Relaxed structures: amorphous SiO2/HfO2 with an oxide layer of 50% Ba and 50% Na

Each slab has the added oxide between SiO2 below and HfO2 above. Learned potentials melted, quenched and relaxed it. DFT then relaxed only its middle, for up to 12 steps.

A slab (Ba4Hf24Na4O102Si24), relaxed in r2SCAN:
158
Lattice="10.5 0 0 0 10.5 0 0 0 29" pbc="T T F"
O 8.543 4.627 5.349
O 1.223 1.496 5.38
O 0.797 4.043 5.373
O 10.306 6.548 5.371
O 5.775 4.204 5.609
O 3.434 2.932 5.664
O 0.224 9.252 5.708
Si 10.056 5 5.853
Si 1.808 2.898 5.989
Si 1.114 0.074 6.161
Si 7.151 4.893 6.173
O 6.842 6.506 6.205
O 2.092 7.518 6.201
O 2.669 10.062 6.214
Si 0.482 7.724 6.253
O 4.549 8.046 6.511
Si 4.738 3.371 6.567
Si 3.081 8.616 6.848
Si 5.918 7.465 7.142
O 5.706 2.26 7.337
O 0.391 0.531 7.529
O 10.038 4.964 7.484
O 1.788 3.089 7.626
O 7.397 4.171 7.619
O 6.677 8.809 7.623
O 8.363 1.619 7.714
O 4.088 4.281 7.763
O 0.072 7.45 7.828
Si 7.131 2.637 8.104
Si 9.507 0.617 8.337
O 5.611 6.534 8.434
O 2.691 8.867 8.414
O 8.942 9.605 8.441
Si 2.647 4.184 8.498
O 1.87 5.605 8.488
Si 0.286 5.98 8.509
Si 7.537 9.067 8.969
O 6.886 2.72 9.703
O 9.916 1.073 9.838
O 6.952 10.286 9.848
O 3.131 3.549 9.874
O 10.086 6 9.94
Si 5.861 7.109 9.939
O 7.376 7.728 9.852
Si 3.11 8.531 9.987
O 4.701 8.26 10.13
Na 0.371 9.446 10.18
O 2.362 7.258 10.739
O 2.572 9.925 10.657
O 0.804 3.127 10.818
O 4.793 0.626 10.99
Si 10.173 2.019 11.178
Si 2.334 3.31 11.231
O 5.829 6.115 11.179
Si 6.26 0.046 11.308
Si 7.335 2.776 11.258
O 8.912 3.018 11.344
Si 9.719 6.644 11.409
O 9.663 8.221 11.479
Si 3.385 0.408 11.75
O 7.076 1.331 11.96
O 2.819 1.959 11.966
O 2.594 4.697 12.047
O 8.391 5.918 12.006
Si 2.111 6.297 12.103
O 6.627 3.917 12.161
O 6.426 9.358 12.336
O 10.496 1.082 12.408
Si 6.847 5.543 12.356
O 0.497 6.174 12.352
O 3.36 10.166 13.118
Ba 8.827 9.814 13.276
O 2.818 6.853 13.398
O 6.391 6.022 13.801
Ba 4.781 8.323 14.049
Na 1.74 1.044 14.083
Ba 4.065 4.375 14.567
O 4.005 1.888 15.015
Ba 0.821 7.01 15.218
O 9.172 8.864 15.548
Na 7.548 7.008 15.648
Na 6.626 1.642 15.731
O 2.065 4.847 15.744
O 2.562 10.126 15.747
O 5.344 10.193 15.739
Si 3.922 0.53 15.833
O 4.456 5.961 17.314
O 7.503 0.413 17.424
O 0.229 3.167 17.437
O 7.365 3.173 17.369
O 0.617 8.355 17.375
O 7.26 8.38 17.399
Hf 9.182 9.507 17.444
O 0.329 0.367 17.487
O 3.94 0.728 17.503
O 0.172 5.712 17.492
O 7.474 5.681 17.496
O 3.93 8.61 17.543
O 3.913 3.462 17.555
Hf 1.94 4.343 17.634
Hf 5.723 9.623 17.831
Hf 2.126 9.666 17.816
Hf 9.094 4.35 17.968
Hf 5.703 4.447 17.96
Hf 3.959 7.08 18.949
Hf 0.317 1.714 18.997
Hf 7.431 1.702 19.018
Hf 0.462 7.059 19.017
Hf 7.422 7.078 19.029
O 9.191 8.15 19.019
Hf 3.853 1.986 19.083
O 2.048 2.889 19.181
O 5.686 2.925 19.323
O 9.088 2.922 19.349
O 2.206 5.65 19.255
O 2.182 8.172 19.292
O 5.685 8.169 19.325
O 2.161 0.407 19.446
O 5.706 0.391 19.436
O 9.125 0.392 19.468
O 5.715 5.644 19.536
O 9.129 5.64 19.531
O 0.405 1.536 21.141
O 3.912 1.532 21.136
O 7.417 1.533 21.136
O 3.921 6.787 21.142
O 7.416 6.785 21.145
O 0.415 6.788 21.15
O 0.412 4.262 21.339
O 3.916 4.259 21.327
O 7.415 4.258 21.336
O 0.41 9.507 21.342
O 3.911 9.507 21.335
O 7.415 9.505 21.337
Hf 2.161 0.124 21.625
Hf 5.664 0.121 21.619
Hf 9.161 0.125 21.625
Hf 2.166 5.378 21.626
Hf 5.665 5.376 21.624
Hf 9.163 5.377 21.632
Hf 0.411 2.789 22.726
Hf 3.913 2.789 22.718
Hf 7.412 2.785 22.722
Hf 0.412 8.041 22.735
Hf 3.914 8.038 22.729
Hf 7.413 8.037 22.732
O 2.161 1.497 23.093
O 5.664 1.493 23.088
O 9.159 1.494 23.099
O 2.166 3.938 23.148
O 5.66 3.935 23.148
O 2.171 6.746 23.1
O 5.664 6.743 23.101
O 9.162 6.745 23.107
O 9.161 3.936 23.156
O 2.162 9.189 23.156
O 5.663 9.187 23.152
O 9.161 9.188 23.16

A slab (Ba4Hf24Na4O102Si24), relaxed in r2SCAN:
158
Lattice="10.5 0 0 0 10.5 0 0 0 29" pbc="T T F"
O 4.267 8.167 5.205
O 4.216 2.88 5.333
O 5.078 5.465 5.258
O 3.462 0.288 5.447
O 9.48 2.924 5.645
O 1.594 2.156 5.727
O 6.843 3.628 5.697
O 1.657 8.867 5.843
Si 5.203 6.975 5.884
Si 3.172 1.799 6.004
Si 5.261 3.991 5.958
O 6.788 7.422 5.986
Si 3.259 9.254 5.955
O 10.28 0.239 6.08
O 8.656 5.58 6.167
O 9.494 8.159 6.216
Si 0.085 1.847 6.276
Si 8.335 3.964 6.271
Si 8.275 7.118 6.648
Si 0.212 9.227 6.567
O 4.516 6.729 7.323
O 3.715 9.208 7.525
O 3.427 1.845 7.615
O 4.916 3.97 7.57
O 0.013 2.103 7.877
O 8.313 3.641 7.852
O 0.502 9.185 8.185
O 8.092 7.309 8.268
Si 3.869 7.798 8.323
Si 4.4 2.756 8.543
Si 9.313 2.744 8.746
O 2.362 7.375 8.751
O 5.733 1.923 8.938
O 8.329 1.445 9.181
Si 1.09 8.169 9.295
O 10.476 7.048 9.531
Si 8.905 7.525 9.741
O 3.675 3.498 9.75
O 4.508 8.11 9.773
Si 6.916 1.595 9.96
O 9.613 3.405 10.21
Na 6.344 5.201 10.347
O 8.922 8.942 10.406
O 1.851 8.913 10.57
O 8.407 6.322 10.778
O 6.362 0.401 10.894
O 7.109 2.959 10.886
Si 3.423 8.514 10.963
Si 3.557 3.372 11.38
Si 8.641 3.138 11.547
O 4.339 1.955 11.594
O 2.001 3.692 11.651
O 4.028 9.81 11.689
Si 5.096 0.516 11.941
O 4.436 4.693 11.927
O 3.369 7.24 11.925
O 0.159 5.485 12.297
Si 9.069 5.975 12.282
O 8.955 1.945 12.521
O 8.365 4.472 12.48
Ba 9.925 10.012 12.547
Si 1.345 4.554 12.883
Si 3.909 6.004 12.88
O 5.581 0.469 13.44
O 8.784 7.066 13.371
O 1.472 0.821 13.506
O 2.492 5.511 13.546
Ba 5.867 3.024 13.789
O 5.028 6.517 13.841
O 3.362 2.842 13.921
O 0.863 3.468 14.008
Si 1.957 2.13 14.24
Na 9.22 3.465 14.553
Ba 3.991 9.069 14.575
O 7.429 4.203 15.644
Ba 7.409 7.241 15.733
O 1.93 1.953 15.914
Na 3.167 4.055 16.157
O 2.356 9.758 16.265
O 5.619 9.167 16.449
Na 7.392 0.201 16.543
O 5.35 2.704 16.468
O 9.19 9.227 16.528
Si 6.183 4.105 16.63
O 5.232 5.421 16.591
Si 2.138 0.664 16.908
O 0.864 0.664 17.968
O 3.338 0.966 18.052
O 0.911 7.422 18.227
Hf 10.06 9.082 18.21
O 1.009 4.029 18.288
O 6.388 4.019 18.271
O 8.92 7.221 18.296
O 6.294 7.377 18.283
Hf 5.154 9.068 18.349
O 6.001 0.522 18.401
O 8.831 0.797 18.355
O 3.778 4.035 18.426
O 9.034 4.013 18.383
O 3.744 7.47 18.356
Hf 5.023 2.279 18.615
Hf 4.991 5.812 18.685
Hf 10.21 2.325 18.751
Hf 10.337 5.726 18.77
Hf 2.322 7.614 19.791
O 1.211 9.355 19.836
Hf 2.351 0.489 19.905
Hf 7.537 0.487 19.857
Hf 2.389 4.019 19.872
Hf 7.674 4.02 19.918
Hf 7.641 7.475 19.86
O 6.498 9.19 19.97
O 1.218 2.224 20.099
O 6.5 2.317 20.076
O 6.488 5.71 20.131
O 8.995 9.225 20.115
O 1.264 5.791 20.162
O 3.745 9.393 20.175
O 3.783 2.223 20.305
O 3.744 5.768 20.332
O 9.041 2.33 20.386
O 9.056 5.73 20.367
O 2.631 0.526 21.98
O 7.88 0.523 21.981
O 2.631 4.024 21.982
O 7.878 4.025 21.982
O 2.631 7.525 21.98
O 7.881 7.521 21.98
O 5.158 0.525 22.181
O 10.411 0.521 22.18
O 5.158 4.027 22.18
O 10.408 4.019 22.181
O 5.159 7.525 22.178
O 10.409 7.522 22.178
Hf 4.048 2.276 22.465
Hf 9.297 2.27 22.466
Hf 4.047 5.776 22.465
Hf 9.298 5.771 22.465
Hf 4.048 9.274 22.465
Hf 9.299 9.273 22.465
Hf 1.387 0.52 23.568
Hf 6.633 0.523 23.567
Hf 1.384 4.019 23.568
Hf 6.633 4.025 23.569
Hf 1.383 7.521 23.567
Hf 6.636 7.523 23.567
O 2.682 2.272 23.938
O 7.928 2.272 23.937
O 2.682 5.774 23.939
O 7.932 5.776 23.939
O 2.682 9.272 23.938
O 7.931 9.276 23.937
O 0.241 2.27 23.993
O 5.488 2.277 23.993
O 0.241 5.771 23.99
O 5.491 5.777 23.992
O 0.241 9.271 23.992
O 5.49 9.273 23.992

A slab (Ba4Hf24Na4O102Si24), relaxed in r2SCAN:
158
Lattice="10.5 0 0 0 10.5 0 0 0 29" pbc="T T F"
O 6.141 0.869 5.259
O 5.346 5.989 5.438
O 4.824 8.987 5.38
O 8.602 1.873 5.546
O 6.362 3.542 5.486
O 3.577 0.885 5.88
Si 7.016 2.098 5.886
Si 4.957 0.007 5.988
O 0.947 1.643 6.02
O 10.083 3.88 6.009
Si 5.143 7.518 6.048
O 1.465 5.712 6.114
O 9.335 6.486 6.07
Si 9.977 2.309 6.355
Si 5.979 4.816 6.416
O 6.708 7.78 6.528
Si 10.425 5.354 6.566
Si 2.174 0.802 6.7
O 1.809 9.721 6.672
Si 7.979 6.825 6.946
O 3.753 7.246 6.911
O 7.331 5.355 7.135
Si 2.366 6.455 7.265
O 6.782 2.084 7.499
O 5.356 10.391 7.585
O 5.014 4.557 7.696
O 1.222 7.476 7.81
O 9.706 1.882 7.902
Si 1.21 9.049 8.02
O 10.347 5.186 8.181
O 2.41 1.189 8.296
O 8.545 7.534 8.266
O 10.334 9.829 8.295
Si 6.513 0.741 8.356
O 2.702 5.34 8.392
O 7.905 10.429 8.375
Si 9.359 0.531 8.736
Si 4.13 4.897 9.013
O 2.2 9.281 9.267
Si 2.464 0.31 9.693
Si 10.451 5.316 9.786
Si 8.334 7.302 9.828
O 6.195 1.249 9.864
O 4.044 3.585 9.947
O 4.654 6.132 9.902
Na 7.398 3.69 9.962
O 6.789 7.424 10.142
O 8.945 5.823 10.193
O 9.319 0.946 10.295
O 0.219 3.81 10.332
O 3.873 0.323 10.409
O 0.943 6.318 10.616
O 9.174 8.452 10.595
O 1.327 0.703 10.762
Si 5.816 6.417 11.03
Si 5.219 0.81 11.113
O 6.645 5.135 11.428
Si 10.404 0.829 11.503
Si 3.872 3.454 11.585
O 2.311 3.027 11.836
Si 0.773 3.496 11.853
O 4.848 2.148 11.973
O 5.899 10.149 11.975
Si 9.274 8.64 12.198
Si 0.949 6.387 12.286
O 5.434 7.463 12.261
O 10.393 2.21 12.359
O 4.196 4.736 12.414
O 10.017 10.067 12.444
O 0.423 4.851 12.676
O 10.197 7.41 12.77
O 7.809 8.513 12.875
Si 6.131 8.811 12.94
O 2.275 6.791 13.001
Ba 7.91 5.574 13.717
Hf 3.748 5.704 14.253
O 5.686 9.06 14.415
O 2.934 4.114 14.946
O 5.613 5.683 14.96
Ba 4.38 1.901 15.068
O 2.376 0.175 15.41
Ba 0.907 8.501 15.426
O 0.162 5.027 15.758
O 2.807 6.574 15.766
O 8.063 4.779 15.934
Na 7.353 8.87 15.982
O 9.296 10.017 16.032
Na 9.558 2.888 16.128
Na 4.303 8.257 16.103
Hf 1.932 4.871 16.688
O 5.245 3.462 16.829
Hf 6.302 5.123 16.963
Hf 2.192 0.723 17.238
O 2.282 2.847 17.205
Hf 9.463 5.664 17.341
O 8.11 7.192 17.306
O 4.159 1.068 17.534
O 5.077 6.681 17.483
O 0.627 6.964 17.498
O 7.962 2.007 17.565
O 0.293 1.352 17.746
Hf 8.979 0.273 17.757
O 2.003 9.413 18.077
O 7.241 9.69 18.239
O 0.329 4.403 18.25
O 7.967 4.75 18.414
O 3.108 4.752 18.513
Hf 4.233 2.938 18.587
O 9.729 9.359 19.017
O 5.611 4.483 19.104
Hf 0.864 8.08 19.139
Hf 7.968 8.053 19.142
Hf 0.784 2.768 19.166
Hf 7.579 3.01 19.233
Hf 4.397 6.131 19.238
Ba 4.858 9.871 19.279
O 2.591 1.934 19.664
O 5.89 1.929 19.668
O 9.613 6.941 19.719
O 2.662 7.188 19.742
O 9.438 2.139 19.773
O 6.115 7.3 19.781
O 0.812 3.216 21.382
O 4.305 3.218 21.381
O 7.813 3.215 21.379
O 0.81 8.465 21.377
O 4.305 8.468 21.377
O 7.813 8.466 21.375
O 0.815 0.689 21.572
O 4.313 0.693 21.571
O 7.815 0.691 21.573
O 0.816 5.938 21.573
O 4.313 5.941 21.572
O 7.815 5.939 21.567
Hf 2.563 1.81 21.865
Hf 6.065 1.808 21.863
Hf 9.565 1.807 21.865
Hf 2.563 7.059 21.864
Hf 6.066 7.057 21.858
Hf 9.566 7.056 21.86
Hf 0.815 4.472 22.966
Hf 4.313 4.475 22.964
Hf 7.816 4.474 22.96
Hf 0.814 9.721 22.962
Hf 4.313 9.724 22.962
Hf 7.814 9.72 22.96
O 2.563 3.182 23.337
O 6.063 3.183 23.331
O 9.564 3.18 23.335
O 2.561 8.432 23.333
O 6.064 8.431 23.326
O 9.563 8.429 23.33
O 2.565 0.374 23.391
O 6.064 0.372 23.39
O 9.565 0.37 23.392
O 2.566 5.625 23.393
O 6.067 5.623 23.387
O 9.563 5.623 23.389

A slab (Ba4Hf24Na4O102Si24), relaxed in r2SCAN:
158
Lattice="10.5 0 0 0 10.5 0 0 0 29" pbc="T T F"
O 1.266 4.502 5.314
O 0.423 7.21 5.423
O 9.204 5.132 5.491
O 2.024 1.841 5.64
O 6.231 4.824 5.679
O 7.524 7.031 5.748
O 1.295 9.807 5.707
O 6.347 9.361 5.829
Si 0.225 5.643 5.879
O 9.134 9.117 5.862
O 3.734 3.728 6.023
Si 2.143 3.384 6.143
Si 7.704 5.474 6.086
Si 0.193 8.676 6.147
O 3.873 10.435 6.231
Si 7.675 8.526 6.309
Si 2.305 0.413 6.373
Si 4.957 4.532 6.708
Si 5.14 9.681 6.904
O 4.251 5.845 7.346
O 0.579 5.734 7.473
O 7.866 5.01 7.634
O 4.654 8.32 7.644
O 1.551 3.405 7.685
O 0.396 8.59 7.739
O 5.615 3.677 7.924
O 7.579 8.41 7.935
O 2.048 0.667 7.957
O 5.914 10.472 8.106
O 7.849 2.363 8.374
Si 4.088 7.032 8.433
Si 7.139 3.821 8.454
Si 1.022 4.642 8.597
O 2.556 7.418 8.784
Si 7.001 9.549 8.929
Si 1.189 8.236 9.087
O 8.219 0.016 9.359
O 10.257 3.978 9.444
Si 1.712 0.676 9.5
O 0.289 1.383 9.72
Si 7.65 1.48 9.732
O 2.16 4.976 9.72
O 4.82 7.153 9.856
O 1.554 9.592 9.928
O 7.187 4.295 10.04
O 0.291 7.236 9.961
O 2.848 1.513 10.246
O 6.686 8.794 10.332
O 6.176 1.332 10.364
Si 10.118 2.659 10.405
O 8.633 2.124 10.818
O 8.498 6.385 10.943
Si 5.25 8.314 10.917
O 4.525 4.892 11.147
O 4.522 9.78 11.098
Si 2.899 4.905 11.193
Si 7.621 5.099 11.403
Si 9.985 6.926 11.351
Si 5.423 0.613 11.648
Si 2.851 1.927 11.853
O 0.14 2.981 11.88
O 2.547 3.525 11.967
O 0.225 5.632 12.051
O 2.869 6.213 12.177
Na 8.502 9.653 12.16
O 4.413 1.699 12.274
O 5.099 7.58 12.341
O 10.064 8.184 12.279
O 6.466 5.519 12.426
O 8.543 4.26 12.518
Si 4.794 5.886 12.49
O 1.838 0.97 12.581
Ba 2.065 8.953 12.597
O 6.517 0.153 12.704
Si 10.184 4.277 12.744
Na 7.946 1.684 13.65
O 4.541 5.492 14.04
Na 0.405 1.513 14.101
O 0.2 4.082 14.218
O 9.023 10.293 14.341
O 3.577 10.057 14.478
Ba 2.127 5.908 14.939
Ba 6.057 9.369 14.897
Ba 6.649 4.657 15.197
O 1.037 8.438 15.21
O 8.008 2.522 15.795
Hf 9.765 9.36 15.819
O 8.118 7.993 16.003
Hf 2.601 9.558 15.978
O 0.831 0.373 16.087
Na 9.838 3.753 16.086
O 3.812 7.929 16.181
O 9.093 0.195 17.375
O 3.02 0.463 17.396
O 5.859 3.153 17.425
O 9.293 5.392 17.399
O 2.958 5.564 17.437
O 6.095 0.522 17.487
O 6.255 6.025 17.501
Hf 7.748 1.827 17.588
Hf 1.06 1.342 17.834
Hf 4.451 6.902 17.765
Hf 8.298 7.08 17.777
O 9.984 8.247 17.944
O 10.103 2.748 18.033
Hf 4.373 1.834 18.131
O 2.421 2.828 18.078
O 4.737 8.518 18.753
O 7.78 3.242 19.092
Hf 9.535 4.402 19.132
Hf 2.733 4.542 19.143
Hf 6.147 4.457 19.104
O 7.657 8.516 19.074
Hf 9.388 9.73 19.181
Hf 6.071 9.827 19.219
O 0.622 0.379 19.474
O 4.445 3.349 19.49
O 7.849 0.56 19.626
O 0.861 5.249 19.565
O 4.399 5.833 19.587
O 7.916 5.753 19.598
O 4.605 0.687 19.683
O 6.121 4.547 21.287
O 2.618 4.555 21.284
O 9.617 4.551 21.284
O 2.613 9.801 21.284
O 6.119 9.798 21.289
O 9.609 9.801 21.287
O 2.618 1.826 21.485
O 6.118 1.822 21.492
O 9.616 1.826 21.488
O 2.616 7.078 21.47
O 6.115 7.072 21.477
O 9.613 7.075 21.474
Hf 0.865 0.711 21.773
Hf 4.366 0.711 21.78
Hf 7.867 0.709 21.781
Hf 0.864 5.96 21.762
Hf 4.364 5.958 21.767
Hf 7.865 5.956 21.767
Hf 2.618 3.297 22.87
Hf 6.12 3.294 22.874
Hf 9.62 3.297 22.872
Hf 2.614 8.542 22.863
Hf 6.116 8.539 22.868
Hf 9.614 8.54 22.866
O 0.867 4.586 23.235
O 4.365 4.585 23.239
O 7.87 4.584 23.242
O 0.861 9.831 23.238
O 4.361 9.829 23.242
O 7.863 9.828 23.247
O 0.869 2.145 23.301
O 4.367 2.145 23.306
O 7.869 2.143 23.308
O 0.866 7.39 23.29
O 4.362 7.39 23.294
O 7.865 7.388 23.294

A slab (Ba4Hf24Na4O102Si24), relaxed in r2SCAN:
158
Lattice="10.5 0 0 0 10.5 0 0 0 29" pbc="T T F"
O 4.432 2.27 5.197
O 1.666 3.479 5.314
O 6.175 0.134 5.482
O 9.395 3.806 5.541
O 7.003 2.709 5.615
Si 5.783 1.675 5.924
Si 3.135 2.977 5.93
O 8.606 9.774 5.866
O 6.801 7.912 6.139
O 7.207 5.324 6.157
O 0.163 8.031 6.189
Si 0.353 3.848 6.265
Si 7.929 3.869 6.268
Si 7.053 9.508 6.309
O 0.58 0.2 6.422
O 3.737 4.37 6.495
O 2.503 6.864 6.642
Si 10.016 9.482 6.606
O 2.725 1.775 6.936
O 0.433 5.36 6.882
Si 6.63 6.561 7.044
Si 0.928 6.899 7.095
Si 3.577 5.791 7.241
O 5.041 6.431 7.333
Si 1.262 1.297 7.425
O 0.365 2.667 7.412
O 5.627 1.62 7.559
O 8.175 3.65 7.854
O 6.676 9.743 7.882
O 9.646 9.429 8.174
O 7.392 6.573 8.489
Si 6.426 0.661 8.616
O 2.892 5.455 8.672
O 0.65 7.372 8.65
O 1.536 0.612 8.854
O 7.923 1.244 8.879
Si 8.209 2.794 9.168
Si 10.14 8.409 9.349
O 9.627 3.148 9.851
O 5.674 0.453 9.995
O 6.978 3.213 10.132
Si 3.038 6.293 10.133
Si 7.702 6.724 10.073
O 2.751 7.92 10.061
O 9.12 7.478 10.177
Si 1.073 0.275 10.383
O 0.275 9.366 10.468
O 6.687 7.763 10.747
O 4.552 6.361 10.785
O 7.734 5.435 11.105
O 2.482 10.455 11.096
O 2.075 5.583 11.196
O 0.145 1.284 11.254
Si 10.044 2.803 11.371
Si 2.938 8.918 11.353
O 4.655 9.105 11.463
Si 5.682 0.101 11.571
Si 7.304 3.899 11.556
Si 5.368 7.498 11.643
O 0.685 3.651 12.039
O 3.375 3.491 12.056
O 8.624 3.082 12.193
O 4.815 1.278 12.269
Si 2.077 4.44 12.368
O 6.9 10.141 12.432
O 6.018 3.719 12.488
O 2.521 8.326 12.721
Si 4.643 2.806 12.859
O 5.598 7.28 13.172
Ba 8.309 7.752 13.729
O 1.972 4.906 13.88
Na 5.006 9.373 14.023
O 4.417 2.872 14.403
Ba 1.666 8.973 14.914
Ba 8.363 1.187 15.024
O 7.376 5.948 15.012
Ba 4.831 5.396 15.188
Na 2.619 2.066 15.379
O 6.243 0.112 15.509
O 10.042 6.597 15.592
O 9.578 9.238 15.621
O 2.644 6.888 15.685
O 3.613 10.37 15.725
Hf 1.3 5.427 15.82
O 7.177 3.36 16.035
O 10.146 3.972 15.984
Hf 8.493 5.037 16.287
Si 4.999 0.088 16.492
O 2.592 4.028 16.681
Hf 9.933 8.096 17.208
O 4.881 1.406 17.577
O 8.204 1.326 17.735
O 0.949 6.462 17.696
O 5.31 9.451 17.66
O 1.766 1.581 17.831
Hf 6.743 2.718 17.834
O 8.355 6.666 17.768
Na 3.1 8.008 17.801
O 5.163 6.732 17.878
Na 10.204 2.702 18.011
O 0.827 9.308 18.027
Hf 3.266 2.914 18.214
O 7.966 4.192 18.316
O 8.464 9.104 18.279
O 5.15 3.894 18.447
Hf 6.684 8.02 18.432
Hf 1.513 0.224 19.261
Hf 8.276 0.267 19.431
O 2.88 4.399 19.445
O 3.209 9.626 19.443
Hf 4.854 0.133 19.515
O 10.329 4.407 19.507
Hf 4.701 5.619 19.451
Hf 1.33 5.737 19.492
Hf 8.714 5.563 19.565
O 10.131 1.039 19.841
O 6.642 1.579 19.842
O 3.325 1.642 19.931
O 6.685 6.584 19.943
O 3.139 6.833 19.938
O 6.525 9.418 19.873
O 10.136 6.964 19.986
O 1.408 0.373 21.599
O 4.91 0.377 21.598
O 8.416 0.373 21.599
O 1.407 5.623 21.599
O 4.906 5.626 21.598
O 8.416 5.624 21.599
O 1.408 2.901 21.795
O 4.905 2.904 21.791
O 8.405 2.901 21.797
O 1.404 8.151 21.798
O 4.904 8.153 21.795
O 8.402 8.15 21.797
Hf 3.156 1.79 22.082
Hf 6.654 1.791 22.083
Hf 10.156 1.788 22.082
Hf 3.154 7.04 22.084
Hf 6.653 7.04 22.085
Hf 10.154 7.038 22.085
Hf 1.407 4.375 23.184
Hf 4.905 4.375 23.182
Hf 8.409 4.375 23.183
Hf 1.405 9.626 23.184
Hf 4.905 9.626 23.183
Hf 8.405 9.624 23.184
O 3.155 0.42 23.555
O 6.657 0.42 23.553
O 10.157 0.418 23.556
O 3.157 3.229 23.608
O 6.653 3.23 23.608
O 10.157 3.229 23.606
O 3.155 5.671 23.556
O 6.656 5.669 23.554
O 10.158 5.669 23.559
O 3.156 8.48 23.609
O 6.651 8.479 23.611
O 10.153 8.478 23.609

A slab (Ba4Hf24Na4O102Si24), relaxed in r2SCAN:
158
Lattice="10.5 0 0 0 10.5 0 0 0 29" pbc="T T F"
O 7.487 4.775 5.362
O 4.785 4.361 5.471
O 6.222 2.207 5.634
O 2.153 3.563 5.831
O 9.976 4.324 5.796
O 9.567 6.902 5.827
Si 6.265 3.812 5.92
O 1.538 8.068 6.048
O 0.274 1.742 6.121
Si 8.825 5.439 6.125
O 9.984 9.557 6.216
O 6.051 10.086 6.194
O 8.296 1.01 6.288
Si 0.625 3.317 6.366
Si 3.409 4.463 6.354
O 2.889 5.972 6.376
O 4.306 8.141 6.451
Si 6.728 1.001 6.618
Si 10.488 8.053 6.565
Si 9.77 0.587 6.709
Si 2.859 7.511 6.816
Si 5.507 8.925 7.197
O 6.395 3.799 7.541
O 8.242 5.737 7.612
O 6.797 7.999 7.636
O 0.604 3.731 7.92
O 3.838 4.085 7.888
O 6.477 1.127 8.246
O 0.049 7.833 8.217
O 9.853 0.628 8.316
Si 7.15 6.618 8.429
O 2.609 7.785 8.4
O 4.895 9.647 8.516
Si 5.287 4.387 8.55
O 5.663 5.964 8.617
Si 1.284 8.214 9.202
Si 5.812 0.162 9.393
Si 0.375 3.512 9.532
O 1.312 9.816 9.539
Si 0.272 0.574 9.65
O 7.964 7.009 9.706
O 1.018 2.021 9.829
O 5.108 3.846 10.04
O 9.377 3.571 10.165
O 4.94 1.2 10.271
O 1.231 4.648 10.362
O 1.357 7.34 10.544
O 6.654 9.797 10.494
O 9.924 0.377 11.004
Si 5.493 2.593 10.985
O 7.114 2.622 11.087
Si 8.434 6.839 11.231
O 9.363 8.314 11.184
Si 0.907 5.987 11.289
Si 8.31 3.741 11.448
O 7.631 5.252 11.451
O 9.859 6.029 11.691
Na 2.82 3.728 12.014
Si 9.566 9.652 12
O 7.183 7.639 12.102
Si 6.79 9.243 12.057
Na 3.814 0.326 12.16
O 4.726 2.606 12.359
O 1.888 5.799 12.567
O 8.126 10.009 12.708
O 8.746 3.363 12.936
O 5.558 9.594 13.005
O 0.199 9.516 13.143
Ba 6.433 5.812 13.834
Ba 6.743 1.665 13.983
O 2.442 0.051 14.085
O 2.523 2.89 14.109
O 2.162 7.96 14.093
Si 2.079 6.285 14.154
Si 1.277 9.335 14.341
O 3.594 5.736 14.545
Si 2.401 1.491 14.932
O 5.626 3.777 14.958
O 0.957 5.687 15.074
Ba 9.904 3.562 15.265
Hf 3.83 3.853 15.447
Ba 4.369 8.877 15.636
Na 8.926 8.868 15.6
O 1.018 1.554 15.713
O 7.855 6.748 15.679
O 0.639 9.426 15.776
O 8.159 1.406 15.935
O 3.749 1.604 15.865
O 3.176 4.47 17.286
Na 0.841 6.181 17.276
O 9.22 4.916 17.434
O 2.84 7.359 17.367
O 5.758 7.485 17.425
Hf 0.691 0.554 17.486
Hf 7.579 6.148 17.504
O 2.693 10.032 17.495
O 5.933 10.147 17.484
O 5.865 2.139 17.595
O 5.941 4.934 17.564
O 9.343 10.024 17.587
Hf 7.683 0.994 17.756
Hf 4.162 1.046 18.05
O 9.983 2.123 17.99
Hf 4.3 6.236 18.054
O 2.193 1.912 18.209
O 7.921 7.683 18.787
O 0.641 7.703 18.931
Hf 2.459 8.666 19.007
Hf 6.033 3.538 19.091
Hf 2.591 3.608 19.123
Hf 9.401 3.737 19.054
Hf 6.017 8.841 19.058
O 7.76 2.451 19.196
Hf 9.542 8.837 19.184
O 4.285 2.447 19.487
O 0.794 4.54 19.467
O 4.257 7.652 19.497
O 0.778 10.197 19.477
O 4.213 4.939 19.617
O 7.689 4.953 19.563
O 7.662 10.136 19.579
O 4.314 10.175 19.556
O 2.496 3.74 21.223
O 5.998 3.737 21.221
O 9.493 3.739 21.22
O 2.5 8.99 21.227
O 5.994 8.988 21.221
O 9.495 8.988 21.223
O 2.496 1.018 21.419
O 5.994 1.016 21.42
O 9.495 1.015 21.417
O 2.497 6.268 21.417
O 5.996 6.266 21.415
O 9.496 6.267 21.418
Hf 0.745 5.155 21.705
Hf 4.246 5.154 21.703
Hf 7.745 5.154 21.704
Hf 0.745 10.405 21.708
Hf 4.245 10.403 21.709
Hf 7.743 10.404 21.705
Hf 2.495 2.491 22.807
Hf 5.995 2.491 22.808
Hf 9.494 2.491 22.805
Hf 2.498 7.739 22.809
Hf 5.996 7.74 22.805
Hf 9.496 7.74 22.808
O 0.745 1.346 23.232
O 4.244 1.344 23.234
O 7.746 1.345 23.23
O 0.743 3.787 23.178
O 4.247 3.786 23.179
O 7.745 3.788 23.181
O 0.747 6.594 23.232
O 4.247 6.593 23.23
O 7.746 6.594 23.229
O 0.745 9.036 23.183
O 4.249 9.035 23.185
O 7.743 9.037 23.18
